Relaxed structures: Cs3TaPo4

In Cs3TaPo4, a fraction x of the Ta atoms was replaced by Nb. Every composition used one cell of 16 atoms with 2 of these sites, and the atoms and the lattice relaxed.

Cs3TaPo4 (I-43m), relaxed in r2SCAN (VASP):
{"group": "I-43m", "cell": {"a": 9.392}, "sites": [["Cs", "6b", 0, 0, 0.5], ["Po", "8c", 0.1666, 0.1666, 0.1666], ["Ta", "2a", 0, 0, 0]]}

Cs3TaPo4 (I-43m), relaxed in PBEsol (VASP):
{"group": "I-43m", "cell": {"a": 9.192}, "sites": [["Cs", "6b", 0, 0, 0.5], ["Po", "8c", 0.1695, 0.1695, 0.1695], ["Ta", "2a", 0, 0, 0]]}

Cs3TaPo4 (I-43m), relaxed in MS0 (VASP):
{"group": "I-43m", "cell": {"a": 9.415}, "sites": [["Cs", "6b", 0, 0, 0.5], ["Po", "8c", 0.1652, 0.1652, 0.1652], ["Ta", "2a", 0, 0, 0]]}

Cs6TaNbPo8 (P-43m), relaxed in PBEsol (VASP):
{"group": "P-43m", "cell": {"a": 9.183}, "sites": [["Cs", "3c", 0, 0.5, 0.5], ["Cs", "3d", 0, 0, 0.5], ["Nb", "1a", 0, 0, 0], ["Po", "4e", 0.1696, 0.1696, 0.1696], ["Po", "4e", 0.3304, 0.3304, 0.6696], ["Ta", "1b", 0.5, 0.5, 0.5]]}

Cs6TaNbPo8 (P-43m), relaxed in MS0 (VASP):
{"group": "P-43m", "cell": {"a": 9.413}, "sites": [["Cs", "3c", 0, 0.5, 0.5], ["Cs", "3d", 0, 0, 0.5], ["Nb", "1a", 0, 0, 0], ["Po", "4e", 0.1657, 0.1657, 0.1657], ["Po", "4e", 0.3348, 0.3348, 0.6652], ["Ta", "1b", 0.5, 0.5, 0.5]]}

Cs3NbPo4 (I-43m), relaxed in r2SCAN (VASP):
{"group": "I-43m", "cell": {"a": 9.385}, "sites": [["Cs", "6b", 0, 0, 0.5], ["Nb", "2a", 0, 0, 0], ["Po", "8c", 0.167, 0.167, 0.167]]}

Cs3NbPo4 (I-43m), relaxed in PBEsol (VASP):
{"group": "I-43m", "cell": {"a": 9.177}, "sites": [["Cs", "6b", 0, 0, 0.5], ["Nb", "2a", 0, 0, 0], ["Po", "8c", 0.1698, 0.1698, 0.1698]]}

Cs3NbPo4 (I-43m), relaxed in MS0 (VASP):
{"group": "I-43m", "cell": {"a": 9.412}, "sites": [["Cs", "6b", 0, 0, 0.5], ["Nb", "2a", 0, 0, 0], ["Po", "8c", 0.1657, 0.1657, 0.1657]]}
